Relaxed structures: I4/mcm Fe2B(001) on Fd-3m YNi2(100)

1 cell of Fe2B(001) on 1 of YNi2(100), with [100] along [011]; the film is strained by −1.2% and −1.2% in the plane and +1.3% along its normal. The learned potential PET-MAD placed the film on the substrate, for up to three pairs of terminations. DFT then relaxed up to 6 Å on each side of the interface, with the rest of the substrate held and the rest of the film rigid, and the same atoms of each slab alone.

The strained slab of I4/mcm Fe2B(001) alone (12 B and 24 Fe atoms), relaxed in r2SCAN+rVV10:
36
Lattice="5.0211 0 0 0 5.0211 0 0 0 25.6" pbc="T T F"
B 0.987 0.388 7.26
B 3.497 2.899 7.26
Fe 2.65 1.236 7.957
Fe 0.139 2.051 7.957
Fe 1.834 3.747 7.957
Fe 4.345 4.562 7.957
B 0.987 0.389 9.116
B 3.497 2.899 9.115
Fe 4.333 1.224 10.126
Fe 1.823 2.063 10.126
Fe 0.151 3.735 10.126
Fe 2.661 4.574 10.126
B 0.987 0.389 11.194
B 3.497 2.899 11.194
Fe 2.659 1.227 12.265
Fe 0.148 2.061 12.265
Fe 1.825 3.738 12.265
Fe 4.336 4.571 12.265
B 0.987 0.389 13.335
B 3.497 2.899 13.335
Fe 4.336 1.227 14.405
Fe 1.825 2.061 14.405
Fe 0.148 3.738 14.405
Fe 2.659 4.571 14.405
B 0.987 0.389 15.475
B 3.497 2.899 15.475
Fe 2.659 1.227 16.545
Fe 0.148 2.061 16.545
Fe 1.825 3.738 16.545
Fe 4.336 4.571 16.545
B 0.987 0.389 17.616
B 3.497 2.899 17.616
Fe 4.336 1.227 18.686
Fe 1.825 2.061 18.686
Fe 0.148 3.738 18.686
Fe 2.659 4.571 18.686

The interface (12 B, 24 Fe, 14 Ni and 7 Y atoms), relaxed in r2SCAN+rVV10:
57
Lattice="5.0211 0 0 0 5.0211 0 0 0 38.4" pbc="T T F"
Y 0.005 2.504 6.557
Ni 2.514 1.234 7.6
Ni 2.513 3.778 7.596
Y 0.001 5.015 8.448
Ni 1.228 2.508 9.233
Ni 3.79 2.509 9.235
Y 2.512 0 10.185
Ni 0.001 1.257 11.043
Ni 0.001 3.762 11.041
Y 2.511 2.511 11.924
Ni 1.255 0 12.812
Ni 3.766 0 12.812
Y 5.011 2.509 13.706
Ni 2.502 1.235 14.572
Ni 2.483 3.776 14.578
Y 4.998 5.019 15.477
Ni 1.227 2.472 16.259
Ni 3.699 2.526 16.275
Y 2.483 0 17.5
Ni 4.814 1.288 18.031
Ni 0.057 3.679 17.959
B 3.674 2.935 19.146
Fe 4.59 4.734 20.023
Fe 2.76 1.322 20.086
Fe 0.401 2.119 20.109
Fe 1.981 3.899 20.067
B 3.689 3.014 21.016
B 1.17 0.486 21.273
Fe 4.48 1.352 22.22
Fe 2.049 2.189 22.227
Fe 0.294 3.801 22.212
Fe 2.87 4.63 22.213
B 1.164 0.482 23.207
B 3.679 2.993 23.389
Fe 2.823 1.302 24.356
Fe 0.341 2.141 24.354
Fe 1.987 3.844 24.354
Fe 4.525 4.679 24.353
B 1.162 0.481 25.42
B 3.672 2.991 25.42
Fe 4.511 1.319 26.491
Fe 2 2.153 26.491
Fe 0.323 3.83 26.491
Fe 2.834 4.663 26.491
B 1.162 0.481 27.561
B 3.672 2.991 27.561
Fe 2.834 1.319 28.631
Fe 0.323 2.153 28.631
Fe 2 3.83 28.631
Fe 4.511 4.663 28.631
B 1.162 0.481 29.701
B 3.672 2.991 29.701
Fe 4.511 1.319 30.771
Fe 2 2.153 30.771
Fe 0.323 3.83 30.771
Fe 2.834 4.663 30.771
B 1.162 0.481 31.841

The strained slab of I4/mcm Fe2B(001) alone (12 B and 24 Fe atoms), relaxed in r2SCAN+rVV10:
36
Lattice="5.0211 0 0 0 5.0211 0 0 0 25.92" pbc="T T F"
B 3.659 2.988 6.882
Fe 2.77 1.317 7.602
Fe 0.309 2.099 7.603
Fe 1.987 3.877 7.602
Fe 4.547 4.66 7.603
B 3.659 2.988 8.7
B 1.148 0.477 8.763
Fe 4.484 1.325 9.755
Fe 1.996 2.163 9.755
Fe 0.3 3.813 9.755
Fe 2.833 4.65 9.755
B 1.148 0.477 10.764
B 3.659 2.988 10.852
Fe 2.813 1.309 11.89
Fe 0.316 2.143 11.89
Fe 1.98 3.833 11.89
Fe 4.504 4.667 11.89
B 1.148 0.477 12.96
B 3.659 2.988 12.96
Fe 4.497 1.316 14.03
Fe 1.987 2.149 14.03
Fe 0.309 3.826 14.03
Fe 2.82 4.66 14.03
B 1.148 0.477 15.1
B 3.659 2.988 15.1
Fe 2.82 1.316 16.17
Fe 0.309 2.149 16.17
Fe 1.987 3.826 16.17
Fe 4.497 4.66 16.17
B 1.148 0.477 17.241
B 3.659 2.988 17.241
Fe 4.497 1.316 18.311
Fe 1.987 2.149 18.311
Fe 0.309 3.826 18.311
Fe 2.82 4.66 18.311
B 1.148 0.477 19.381

The interface (12 B, 24 Fe, 14 Ni and 7 Y atoms), relaxed in r2SCAN+rVV10:
57
Lattice="5.0211 0 0 0 5.0211 0 0 0 38.4" pbc="T T F"
Y 0.005 2.504 6.648
Ni 2.514 1.234 7.691
Ni 2.513 3.778 7.686
Y 0.001 5.015 8.539
Ni 1.228 2.508 9.324
Ni 3.79 2.509 9.325
Y 2.512 0 10.275
Ni 0.001 1.257 11.133
Ni 0.001 3.762 11.131
Y 2.511 2.511 12.014
Ni 1.255 0 12.902
Ni 3.766 0 12.902
Y 0.001 2.528 13.798
Ni 2.515 1.243 14.674
Ni 2.514 3.772 14.674
Y 0.003 0.037 15.566
Ni 1.271 2.511 16.397
Ni 3.743 2.508 16.41
Y 2.519 0.003 17.506
Ni 4.993 3.74 18.055
Ni 0.016 1.309 18.19
Fe 3.374 2.208 19.841
Fe 0.902 2.852 19.974
Fe 4.053 4.716 20.008
Fe 1.514 0.341 20.051
B 4.942 1.273 21.137
B 2.458 3.778 21.117
Fe 3.271 0.44 22.13
Fe 1.609 2.102 22.125
Fe 4.112 2.936 22.092
Fe 0.757 4.601 22.149
B 4.952 1.271 23.167
B 2.45 3.775 23.162
Fe 1.613 0.433 24.258
Fe 3.289 2.113 24.251
Fe 0.777 2.94 24.255
Fe 4.118 4.616 24.255
B 4.957 1.269 25.323
B 2.446 3.78 25.323
Fe 3.285 0.43 26.393
Fe 1.608 2.108 26.393
Fe 4.118 2.941 26.393
Fe 0.775 4.618 26.393
B 4.957 1.269 27.463
B 2.446 3.78 27.463
Fe 1.608 0.43 28.533
Fe 3.285 2.108 28.533
Fe 0.775 2.941 28.533
Fe 4.118 4.618 28.533
B 4.957 1.269 29.603
B 2.446 3.78 29.603
Fe 3.285 0.43 30.673
Fe 1.608 2.108 30.673
Fe 4.118 2.941 30.673
Fe 0.775 4.618 30.673
B 4.957 1.269 31.743
B 2.446 3.78 31.743

The strained slab of I4/mcm Fe2B(001) alone (12 B and 24 Fe atoms), relaxed in r2SCAN+rVV10:
36
Lattice="5.0211 0 0 0 5.0211 0 0 0 25.6" pbc="T T F"
Fe 1.573 0.479 6.925
Fe 3.323 2.23 6.925
Fe 0.813 2.99 6.925
Fe 4.083 4.74 6.925
B 4.958 1.354 8.006
B 2.448 3.865 8.007
Fe 3.286 0.516 9.06
Fe 1.61 2.193 9.059
Fe 4.12 3.027 9.059
Fe 0.775 4.703 9.059
B 4.959 1.354 10.117
B 2.448 3.865 10.117
Fe 1.61 0.516 11.197
Fe 3.286 2.193 11.197
Fe 0.776 3.027 11.197
Fe 4.12 4.703 11.197
B 4.959 1.354 12.265
B 2.448 3.865 12.265
Fe 3.287 0.516 13.335
Fe 1.609 2.193 13.335
Fe 4.12 3.026 13.335
Fe 0.776 4.704 13.335
B 4.959 1.354 14.405
B 2.448 3.865 14.405
Fe 1.609 0.516 15.475
Fe 3.287 2.193 15.475
Fe 0.776 3.026 15.475
Fe 4.12 4.704 15.475
B 4.959 1.354 16.545
B 2.448 3.865 16.545
Fe 3.287 0.516 17.616
Fe 1.609 2.193 17.616
Fe 4.12 3.026 17.616
Fe 0.776 4.704 17.616
B 4.959 1.354 18.686
B 2.448 3.865 18.686
